Relaxed point defects in Ga2S3 (P61)

Each is one defect in a periodic cell, named by the atoms that it adds and removes. Nearby atoms may have rearranged, and its site needn't be the most stable one. Unless it was free, the lattice is the bulk crystal's, which may come from another functional.

One interstitial Ga atom (Ga37S54, charge +2, atomic moments summing to 0.7 μB), loosely relaxed in r2SCAN:
91
Lattice="9.7198 5.6117 0 0 11.2234 0 0 0 18.1397" pbc="T T T"
Ga 2.144 11.356 0.02
S 4.26 3.776 0.642
S 7.478 9.395 0.645
S 7.526 5.642 0.71
S 1.018 5.658 0.702
S 0.945 9.205 0.725
S 4.298 7.573 0.833
S 4.432 11.274 0.795
S 7.537 13.159 0.766
S 0.975 2.098 0.869
Ga 4.33 3.61 2.978
Ga 1.138 5.655 3.045
Ga 7.554 9.207 2.968
Ga 7.62 5.655 3.053
Ga 1.122 9.183 3.083
S 5.582 13.137 3.618
S 2.158 3.686 3.73
S 5.377 5.578 3.671
S 2.084 11.215 3.73
S 8.619 11.159 3.671
S 8.644 14.921 3.747
S 8.629 7.466 3.795
S 5.39 9.29 3.773
S 2.176 7.425 3.852
Ga 4.401 11.351 4.064
Ga 5.531 5.48 5.983
Ga 8.776 11.13 5.988
Ga 2.15 3.807 6.059
Ga 5.443 9.218 6.087
Ga 2.07 11.132 6.056
Ga 8.583 14.99 6.072
S 4.32 11.199 6.459
S 1.063 1.846 6.741
S 4.348 3.637 6.735
S 4.319 7.346 6.73
S 7.574 12.998 6.703
S 1.077 9.241 6.789
S 7.622 9.269 6.76
S 1.075 5.547 6.862
S 7.548 5.543 6.854
Ga 4.453 7.527 9.047
Ga 7.701 13.149 9.015
Ga 1.196 1.976 9.053
Ga 4.262 3.75 9.064
Ga 0.998 9.359 9.126
Ga 7.5 9.37 9.086
S 2.23 7.487 9.74
S 8.691 7.488 9.738
S 5.382 9.411 9.719
S 2.221 11.23 9.728
S 5.476 13.1 9.71
S 5.481 5.6 9.764
S 8.713 11.21 9.765
S 2.218 3.731 9.892
S 8.658 14.933 9.885
Ga 2.191 7.679 12.038
Ga 8.642 7.676 12.033
Ga 5.44 13.299 12.012
Ga 5.379 5.584 12.08
Ga 2.165 11.214 12.056
Ga 8.626 11.206 12.081
S 1.146 5.715 12.74
S 7.619 5.704 12.736
S 4.404 11.317 12.707
S 1.132 1.958 12.753
S 4.385 7.558 12.763
S 7.624 13.169 12.776
S 4.406 3.797 12.913
S 1.166 9.437 12.89
S 7.629 9.42 12.905
Ga 1.074 1.935 15.038
Ga 7.418 5.721 15.024
Ga 0.944 5.756 15.027
Ga 4.328 11.348 15.001
Ga 4.356 7.443 15.066
Ga 7.605 13.067 15.081
S 2.15 3.852 15.743
S 5.387 9.436 15.736
S 2.175 11.301 15.729
S 8.622 15.078 15.736
S 2.164 7.574 15.81
S 8.631 7.565 15.807
S 5.388 13.218 15.781
S 8.667 11.337 15.941
S 5.429 5.741 15.958
Ga 2.086 3.812 18.039
Ga 5.259 9.321 18.035
Ga 8.444 14.926 18.015
Ga 2.295 7.418 18.108
Ga 8.607 7.518 18.111
Ga 5.49 13.127 18.104

S in place of one Ga atom (Ga35S55, charge +1), loosely relaxed in r2SCAN:
90
Lattice="9.7198 5.6117 0 0 11.2234 0 0 0 18.1397" pbc="T T T"
Ga 2.19 7.484 0.046
Ga 5.428 13.07 0.017
S 7.464 9.311 0.629
S 4.215 3.723 0.665
S 0.982 5.625 0.701
S 7.48 5.614 0.7
S 0.974 9.356 0.675
S 4.221 11.224 0.698
S 0.998 1.892 0.776
S 7.499 13.068 0.776
S 4.235 7.538 0.85
Ga 7.541 9.155 2.945
Ga 4.299 3.566 2.976
Ga 1.08 5.639 3.027
Ga 7.582 5.647 3.019
Ga 1.055 9.169 2.978
Ga 4.341 11.249 3.022
S 2.108 3.682 3.719
S 5.35 5.531 3.692
S 5.36 9.293 3.728
S 2.106 11.135 3.679
S 8.568 11.126 3.68
S 8.589 14.914 3.733
S 5.326 13.043 3.838
S 2.071 7.424 3.854
S 8.555 7.432 3.864
Ga 2.15 3.803 6.028
Ga 5.548 5.524 5.996
Ga 5.387 9.391 6.04
Ga 2.323 11.116 5.976
Ga 8.782 11.13 5.982
Ga 8.632 15.035 6.041
S 1.131 1.789 6.688
S 4.358 3.671 6.725
S 4.382 7.408 6.744
S 1.114 9.295 6.748
S 7.618 13.031 6.702
S 7.598 9.276 6.772
S 1.074 5.531 6.87
S 7.551 5.522 6.923
S 4.334 11.136 6.876
Ga 1.377 1.948 8.954
Ga 4.303 3.777 9.031
Ga 7.73 13.219 8.996
Ga 4.488 7.537 9.052
Ga 1.037 9.393 9.056
Ga 7.471 9.453 9.056
S 2.291 11.232 9.744
S 5.511 13.122 9.712
S 2.239 3.762 9.818
S 2.264 7.55 9.757
S 8.825 7.571 9.793
S 8.735 11.24 9.75
S 5.439 5.591 9.852
S 8.734 14.938 9.93
S 5.5 9.281 9.978
S 8.914 7.672 11.974
Ga 8.733 11.296 12.043
Ga 5.411 13.226 12.021
Ga 2.169 7.809 12.054
Ga 2.217 11.288 12.064
Ga 5.188 5.477 12.181
S 1.442 2.237 12.678
S 4.432 11.24 12.74
S 7.338 5.394 12.801
S 1.174 5.807 12.765
S 7.944 9.211 12.781
S 7.576 13.106 12.807
S 4.202 3.617 12.929
S 4.311 7.506 12.855
S 1.109 9.563 12.883
Ga 7.287 5.579 15.036
Ga 1.101 1.886 15.063
Ga 0.939 5.738 15.099
Ga 4.18 11.307 15.064
Ga 4.283 7.41 15.171
Ga 7.547 13.013 15.165
S 8.589 7.443 15.724
S 8.557 11.128 15.726
S 2.107 3.85 15.782
S 5.32 9.41 15.771
S 2.121 11.321 15.834
S 5.345 13.148 15.824
S 8.56 14.981 15.811
S 2.071 7.587 15.856
S 5.34 5.705 16.07
Ga 1.989 3.677 18.1
Ga 8.684 7.444 18.064
Ga 5.236 9.284 18.09
Ga 8.469 14.878 18.124

Ga in place of one S atom (Ga37S53, charge +1), relaxed in r2SCAN:
90
Lattice="9.7198 5.6117 0 0 11.2234 0 0 0 18.1397" pbc="T T T"
Ga 2.212 7.441 0.027
Ga 8.71 7.394 0.046
Ga 5.443 13.044 0.013
S 7.502 9.287 0.641
S 4.242 3.701 0.66
S 1.01 5.587 0.689
S 7.486 5.553 0.717
S 1.006 9.321 0.662
S 4.265 11.18 0.695
S 7.556 12.969 0.658
S 1.056 1.849 0.804
S 4.292 7.473 0.75
Ga 4.296 3.56 2.985
Ga 1.086 5.627 3.038
Ga 7.576 5.617 3.047
Ga 1.08 9.173 2.984
Ga 7.552 9.163 2.973
Ga 4.35 11.236 3.033
S 2.112 3.676 3.738
S 5.343 5.527 3.69
S 5.373 9.287 3.734
S 2.12 11.137 3.699
S 8.577 11.134 3.687
S 8.609 14.89 3.717
S 2.128 7.415 3.795
S 8.587 7.416 3.821
S 5.37 13.038 3.787
Ga 5.528 5.534 6.005
Ga 2.286 11.153 6.023
Ga 8.753 11.152 6.009
Ga 8.627 15.04 6.032
Ga 2.11 3.806 6.067
Ga 5.386 9.421 6.057
S 4.321 3.701 6.747
S 4.376 7.437 6.731
S 1.106 9.294 6.742
S 7.566 13.064 6.654
S 1.099 1.815 6.752
S 1.064 5.581 6.849
S 7.584 9.307 6.792
S 7.558 5.557 6.857
S 4.318 11.166 6.876
Ga 7.65 13.263 8.945
Ga 4.506 7.595 9.037
Ga 1.188 1.985 9.077
Ga 4.222 3.807 9.058
Ga 1.017 9.392 9.057
Ga 7.513 9.435 9.111
S 2.27 7.534 9.712
S 8.672 11.35 9.729
S 5.446 13.168 9.719
S 5.478 5.628 9.763
S 2.216 11.246 9.764
S 2.186 3.768 9.889
S 8.718 7.627 9.937
S 8.689 14.979 9.868
S 5.489 9.343 9.981
Ga 2.199 7.683 12.003
Ga 8.413 11.574 11.993
Ga 5.326 13.384 12.024
Ga 5.351 5.586 12.072
Ga 2.163 11.168 12.064
Ga 8.638 7.638 12.312
S 1.049 5.758 12.666
S 4.416 11.346 12.732
S 7.58 5.639 12.783
S 4.381 7.549 12.804
S 7.515 13.531 12.771
S 1.169 1.872 12.855
S 4.241 3.868 12.88
S 1.199 9.4 12.943
Ga 7.987 9.743 13.444
Ga 1.006 5.622 14.954
Ga 4.18 11.282 15.03
Ga 7.483 13.055 15.031
Ga 1.128 1.702 15.149
Ga 7.396 5.589 15.079
Ga 4.301 7.353 15.107
S 8.487 10.992 15.488
S 5.364 9.368 15.709
S 2.085 3.746 15.771
S 8.636 7.404 15.849
S 2.074 7.466 15.818
S 5.334 13.124 15.811
S 8.599 14.925 15.798
S 5.379 5.63 15.959
S 2.204 11.205 15.977
Ga 2.017 3.641 18.096
Ga 5.291 9.257 18.072
Ga 8.505 14.837 18.128

Ga in place of one S atom (Ga37S53, charge +3), loosely relaxed in r2SCAN:
90
Lattice="9.7198 5.6117 0 0 11.2234 0 0 0 18.1397" pbc="T T T"
Ga 2.198 7.475 0.049
S 0.92 1.795 0.075
Ga 5.42 13.036 0.088
S 0.941 9.338 0.641
S 4.226 3.707 0.696
S 0.989 5.601 0.718
S 7.432 9.416 0.712
S 4.17 11.21 0.716
S 7.53 13.021 0.729
S 7.425 5.559 0.779
S 4.272 7.471 0.785
Ga 8.681 7.478 1.062
Ga 4.238 3.541 3.01
Ga 1.008 9.182 2.968
Ga 7.378 9.382 3.03
Ga 4.243 11.26 3.046
Ga 7.423 5.482 3.101
Ga 1.079 5.647 3.058
S 8.604 7.46 3.41
S 2.043 3.66 3.723
S 5.23 5.545 3.718
S 2.017 11.167 3.68
S 8.556 11.215 3.735
S 2.076 7.451 3.813
S 5.253 9.291 3.771
S 5.309 13.024 3.823
S 8.555 14.85 3.773
Ga 5.46 5.533 6.034
Ga 2.24 11.138 6.001
Ga 8.752 11.167 6.047
Ga 2.099 3.793 6.057
Ga 5.327 9.445 6.101
Ga 8.584 15.014 6.099
S 1.079 1.812 6.708
S 4.324 3.654 6.745
S 7.556 5.653 6.705
S 4.303 7.442 6.71
S 7.556 9.294 6.726
S 1.071 9.288 6.755
S 7.553 13.035 6.773
S 1.066 5.554 6.882
S 4.258 11.192 6.886
Ga 1.269 1.918 9.007
Ga 4.253 3.724 9.048
Ga 4.443 7.571 8.998
Ga 7.51 9.304 9.046
Ga 1.021 9.364 9.067
Ga 7.734 13.152 9.065
S 5.464 5.593 9.678
S 8.754 7.44 9.692
S 2.238 7.478 9.713
S 2.256 11.193 9.76
S 8.726 11.154 9.778
S 5.514 13.125 9.814
S 2.256 3.661 9.948
S 5.496 9.274 9.933
S 8.719 14.905 9.94
Ga 5.482 5.715 11.93
Ga 8.81 7.549 11.967
Ga 2.197 7.708 11.988
Ga 2.154 11.209 12.065
Ga 8.755 11.174 12.059
Ga 5.543 13.253 12.094
S 7.671 5.661 12.628
S 1.237 5.673 12.74
S 4.394 11.365 12.749
S 1.21 1.98 12.778
S 4.38 7.543 12.793
S 7.687 9.318 12.896
S 1.212 9.417 12.947
S 7.701 13.021 12.877
S 4.926 3.917 13.244
Ga 6.742 4.858 14.612
Ga 1.196 5.729 15.039
Ga 8.635 8.917 15.016
Ga 4.102 11.328 15.038
Ga 4.357 7.467 15.103
Ga 1.092 1.975 15.193
Ga 7.548 12.828 15.181
S 8.445 14.89 15.706
S 2.37 3.887 15.754
S 2.144 7.621 15.833
S 5.328 9.482 15.785
S 2.045 11.288 15.803
S 5.379 13.059 15.873
S 8.822 11.095 15.958
S 5.699 6.035 16.131
Ga 2.034 3.723 18.078
Ga 5.217 9.288 18.123
Ga 8.429 14.875 18.086

Ga in place of one S atom (Ga37S53, charge -1), loosely relaxed in r2SCAN:
90
Lattice="9.7198 5.6117 0 0 11.2234 0 0 0 18.1397" pbc="T T T"
Ga 2.169 7.438 0.001
Ga 5.165 9.248 0.01
S 4.206 3.704 0.65
S 0.962 5.597 0.679
S 7.478 5.596 0.706
S 0.971 9.325 0.656
S 7.412 9.307 0.652
S 4.228 11.234 0.735
S 0.964 1.924 0.833
S 7.495 13.082 0.779
S 4.188 7.481 0.881
Ga 4.297 3.572 2.964
Ga 1.083 5.629 3.007
Ga 7.582 5.632 3.026
Ga 1.072 9.169 2.965
Ga 7.538 9.164 2.958
Ga 4.349 11.26 3.046
S 2.119 3.688 3.715
S 5.352 5.529 3.696
S 5.363 9.304 3.744
S 2.121 11.125 3.698
S 8.578 11.131 3.659
S 8.613 14.915 3.725
S 2.068 7.416 3.845
S 8.558 7.428 3.842
S 5.323 13.061 3.855
Ga 2.157 3.791 6.048
Ga 5.551 5.53 6.017
Ga 2.319 11.134 6.016
Ga 8.78 11.161 5.981
Ga 5.424 9.415 6.064
Ga 8.65 15.035 6.05
S 1.158 1.801 6.711
S 1.134 9.294 6.747
S 7.624 9.311 6.733
S 7.604 13.057 6.659
S 4.36 3.698 6.753
S 1.104 5.572 6.799
S 4.426 7.439 6.764
S 7.585 5.563 6.853
S 4.345 11.148 6.888
Ga 7.734 13.178 8.985
Ga 1.206 1.944 9.054
Ga 4.286 3.77 9.092
Ga 4.582 7.588 9.09
Ga 1.074 9.382 9.082
Ga 7.65 9.403 9.066
S 2.345 7.547 9.739
S 8.797 11.297 9.668
S 5.512 13.125 9.724
S 2.214 3.748 9.822
S 5.51 5.602 9.8
S 8.754 7.526 9.765
S 2.258 11.236 9.777
S 8.726 14.966 9.829
S 5.626 9.323 9.991
Ga 5.418 5.524 12.146
Ga 2.205 7.667 12.054
Ga 2.161 11.234 12.108
Ga 8.48 11.157 12.071
Ga 5.464 13.313 12.059
Ga 8.525 7.926 12.233
S 1.168 5.732 12.693
S 7.629 13.404 12.73
S 1.128 1.92 12.805
S 4.269 3.775 12.829
S 7.615 5.617 12.762
S 4.391 7.498 12.832
S 4.432 11.295 12.759
S 1.208 9.42 12.929
Ga 7 9.639 13.392
Ga 7.398 5.636 15.014
Ga 0.946 5.661 14.954
Ga 7.558 13.047 14.981
Ga 1.11 1.777 15.068
Ga 4.299 7.36 15.133
Ga 4.169 11.296 15.051
S 8.524 11.108 15.576
S 2.087 3.788 15.763
S 2.083 7.49 15.827
S 8.613 7.478 15.797
S 5.379 13.121 15.803
S 8.592 14.977 15.786
S 5.25 9.374 15.861
S 5.408 5.655 15.984
S 2.179 11.305 15.983
Ga 1.977 3.654 18.058
Ga 8.657 7.453 18.106
Ga 5.441 13.06 18.117
Ga 8.467 14.871 18.08

Ga in place of one S atom (Ga37S53, charge -3), loosely relaxed in r2SCAN:
90
Lattice="9.7198 5.6117 0 0 11.2234 0 0 0 18.1397" pbc="T T T"
Ga 2.224 7.541 0.006
Ga 5.45 13.082 0.006
S 4.274 3.75 0.674
S 7.547 5.63 0.73
S 1.07 5.669 0.689
S 7.465 9.346 0.705
S 0.966 9.365 0.688
S 4.19 11.254 0.687
S 4.27 7.549 0.808
S 7.498 13.08 0.816
S 0.906 2.133 0.993
Ga 7.523 9.131 2.918
Ga 4.296 3.541 2.952
Ga 1.098 5.63 2.979
Ga 7.587 5.621 2.965
Ga 1.051 9.153 2.961
Ga 4.315 11.243 2.985
S 2.115 3.685 3.736
S 5.343 5.481 3.691
S 5.33 9.311 3.737
S 2.085 11.126 3.68
S 8.601 11.098 3.687
S 8.594 14.89 3.746
S 2.052 7.413 3.873
S 5.27 13.018 3.879
S 8.405 7.408 3.989
Ga 2.171 3.784 6.038
Ga 5.554 5.485 5.973
Ga 5.394 9.397 6.027
Ga 2.308 11.113 5.971
Ga 8.803 11.112 5.968
Ga 8.644 14.987 6.035
S 1.153 1.78 6.685
S 4.404 7.387 6.701
S 7.635 12.995 6.705
S 4.361 3.661 6.758
S 1.119 9.279 6.752
S 7.586 9.307 6.757
S 1.08 5.497 6.898
S 7.55 5.462 6.909
S 4.31 11.113 6.884
Ga 1.242 1.908 9.003
Ga 4.487 7.517 9.014
Ga 7.729 13.139 9.017
Ga 4.294 3.741 9.085
Ga 1.054 9.348 9.075
Ga 7.528 9.359 9.081
S 8.733 7.474 9.643
S 2.269 7.481 9.733
S 2.243 11.191 9.747
S 5.514 13.087 9.728
S 2.227 3.694 9.834
S 5.454 5.592 9.79
S 8.726 11.208 9.782
S 5.466 9.302 9.862
S 8.726 14.898 9.881
Ga 8.687 7.518 11.993
Ga 2.21 7.655 12.063
Ga 2.112 11.225 12.104
Ga 8.649 11.187 12.135
Ga 5.407 13.222 12.069
Ga 5.446 5.565 12.179
S 1.128 1.935 12.681
S 7.637 5.62 12.682
S 7.601 9.344 12.744
S 4.339 3.76 12.821
S 1.148 5.703 12.795
S 4.363 7.515 12.83
S 4.338 11.287 12.767
S 7.582 13.101 12.833
S 1.134 9.394 12.867
Ga 4.045 11.303 15.122
Ga 0.668 1.901 15.186
Ga 1.074 5.695 15.161
Ga 4.391 7.374 15.208
Ga 7.586 13.056 15.194
Ga 7.631 6.093 15.269
Ga 8.132 8.5 15.466
S 2.266 3.874 15.806
S 5.422 5.548 15.755
S 2.157 7.631 15.824
S 5.35 9.45 15.795
S 5.364 13.102 15.839
S 8.556 14.999 15.83
S 8.688 11.244 15.88
S 2.019 11.406 15.896
Ga 8.86 7.44 17.631
Ga 2.031 3.658 18.059
Ga 5.315 9.324 18.135
Ga 8.42 14.905 18.093

Ga in place of one S atom (Ga37S53, charge +2, atomic moments summing to 0.6 μB), loosely relaxed in r2SCAN:
90
Lattice="9.7198 5.6117 0 0 11.2234 0 0 0 18.1397" pbc="T T T"
Ga 2.194 7.479 0.001
Ga 5.427 13.047 0.062
S 0.982 1.792 0.184
S 0.938 9.34 0.624
S 4.237 3.719 0.68
S 0.996 5.61 0.713
S 7.435 9.426 0.71
S 4.186 11.215 0.703
S 7.436 5.59 0.761
S 4.253 7.501 0.791
S 7.513 13.074 0.774
Ga 8.703 7.502 1.059
Ga 1.007 9.18 2.941
Ga 4.238 3.541 2.98
Ga 1.085 5.648 3.041
Ga 7.373 9.389 3.023
Ga 4.246 11.26 3.025
Ga 7.424 5.494 3.074
S 8.589 7.469 3.422
S 2.05 3.665 3.718
S 5.234 5.541 3.709
S 2.021 11.161 3.666
S 8.561 11.216 3.732
S 2.057 7.456 3.825
S 5.252 9.292 3.768
S 5.285 13.027 3.832
S 8.558 14.866 3.764
Ga 5.472 5.529 6.024
Ga 2.247 11.138 5.986
Ga 8.758 11.161 6.042
Ga 2.112 3.787 6.052
Ga 5.346 9.438 6.099
Ga 8.591 15.017 6.092
S 1.089 1.81 6.701
S 4.338 3.652 6.74
S 7.562 5.651 6.709
S 4.315 7.436 6.702
S 1.078 9.292 6.748
S 7.569 9.291 6.732
S 7.569 13.034 6.77
S 1.074 5.548 6.874
S 4.266 11.184 6.872
Ga 1.264 1.914 9.012
Ga 4.272 3.721 9.049
Ga 4.441 7.57 8.995
Ga 7.52 9.304 9.065
Ga 1.034 9.37 9.067
Ga 7.747 13.143 9.071
S 5.47 5.599 9.678
S 8.759 7.446 9.712
S 2.238 7.479 9.709
S 2.27 11.194 9.743
S 8.72 11.155 9.797
S 5.527 13.126 9.815
S 2.259 3.679 9.908
S 5.484 9.288 9.905
S 8.72 14.92 9.912
Ga 5.495 5.72 11.938
Ga 8.834 7.582 12.011
Ga 2.194 7.688 11.998
Ga 8.745 11.124 12.106
Ga 2.167 11.22 12.061
Ga 5.562 13.242 12.106
S 7.679 5.666 12.636
S 1.248 1.975 12.742
S 1.243 5.668 12.739
S 4.409 11.357 12.744
S 4.386 7.551 12.785
S 7.715 9.301 12.934
S 1.219 9.419 12.925
S 7.718 13.017 12.878
S 4.93 3.914 13.233
Ga 6.738 4.863 14.612
Ga 1.169 5.688 15.049
Ga 4.077 11.345 15.037
Ga 4.342 7.47 15.097
Ga 0.994 1.993 15.182
Ga 7.586 12.813 15.192
Ga 8.31 8.673 15.347
S 8.448 14.91 15.702
S 2.393 3.889 15.755
S 2.13 7.618 15.806
S 5.31 9.49 15.765
S 2.046 11.324 15.805
S 5.403 13.062 15.865
S 8.826 11.1 15.952
S 5.648 6.005 16.127
Ga 2.04 3.734 18.044
Ga 5.222 9.29 18.088
Ga 8.424 14.893 18.065

Ga in place of one S atom (Ga37S53, charge -2, atomic moments summing to 0.6 μB), loosely relaxed in r2SCAN:
90
Lattice="9.7198 5.6117 0 0 11.2234 0 0 0 18.1397" pbc="T T T"
Ga 2.188 7.551 -0.002
Ga 5.441 13.113 0.004
S 4.242 3.768 0.674
S 1.025 5.686 0.692
S 7.512 5.722 0.72
S 0.947 9.401 0.665
S 4.182 11.285 0.69
S 4.236 7.568 0.814
S 7.402 9.493 0.773
S 7.488 13.191 0.819
S 0.922 2.114 0.974
Ga 1.03 9.184 2.947
Ga 4.297 3.569 2.96
Ga 1.091 5.658 2.989
Ga 7.574 5.666 2.975
Ga 7.503 9.184 2.991
Ga 4.314 11.265 2.991
S 2.115 3.713 3.734
S 5.336 5.521 3.689
S 2.085 11.148 3.675
S 8.593 11.141 3.709
S 8.579 14.927 3.731
S 5.311 9.32 3.754
S 8.455 7.444 3.949
S 2.045 7.451 3.857
S 5.29 13.042 3.859
Ga 2.158 3.792 6.038
Ga 5.546 5.504 5.976
Ga 2.3 11.126 5.969
Ga 8.8 11.126 5.993
Ga 8.634 15.008 6.034
Ga 5.382 9.413 6.051
S 1.141 1.79 6.685
S 4.356 3.665 6.736
S 4.386 7.403 6.701
S 1.115 9.283 6.734
S 7.636 13.006 6.714
S 7.583 9.304 6.762
S 1.085 5.516 6.895
S 7.546 5.491 6.899
S 4.303 11.137 6.883
Ga 1.252 1.892 9.004
Ga 4.484 7.515 9.011
Ga 7.746 13.117 9.029
Ga 4.292 3.718 9.061
Ga 1.057 9.328 9.056
Ga 7.541 9.326 9.081
S 8.75 7.447 9.682
S 2.272 7.463 9.727
S 2.263 11.164 9.726
S 5.527 13.078 9.725
S 2.233 3.682 9.829
S 5.458 5.571 9.752
S 8.721 11.17 9.809
S 5.495 9.263 9.898
S 8.738 14.882 9.883
Ga 8.705 7.494 12.021
Ga 5.397 5.541 12.1
Ga 2.207 7.622 12.056
Ga 2.177 11.17 12.074
Ga 5.432 13.207 12.057
Ga 8.639 11.118 12.159
S 1.196 1.891 12.637
S 7.605 5.557 12.642
S 4.357 3.732 12.832
S 1.151 5.676 12.788
S 4.374 7.5 12.808
S 4.399 11.248 12.757
S 7.606 13.066 12.83
S 7.694 9.271 12.931
S 1.165 9.377 12.872
Ga 0.952 1.921 15.068
Ga 1.022 5.69 15.137
Ga 7.355 5.904 15.057
Ga 4.155 11.287 15.092
Ga 4.327 7.388 15.179
Ga 7.619 13.056 15.186
Ga 8.382 7.97 15.574
S 2.262 3.887 15.802
S 5.26 5.513 15.776
S 2.104 7.628 15.817
S 5.374 9.395 15.801
S 5.399 13.113 15.831
S 8.532 15.077 15.778
S 8.674 11.254 15.919
S 2.138 11.405 15.884
Ga 8.705 7.681 17.926
Ga 2.011 3.697 18.069
Ga 5.257 9.338 18.124
Ga 8.41 15 18.062
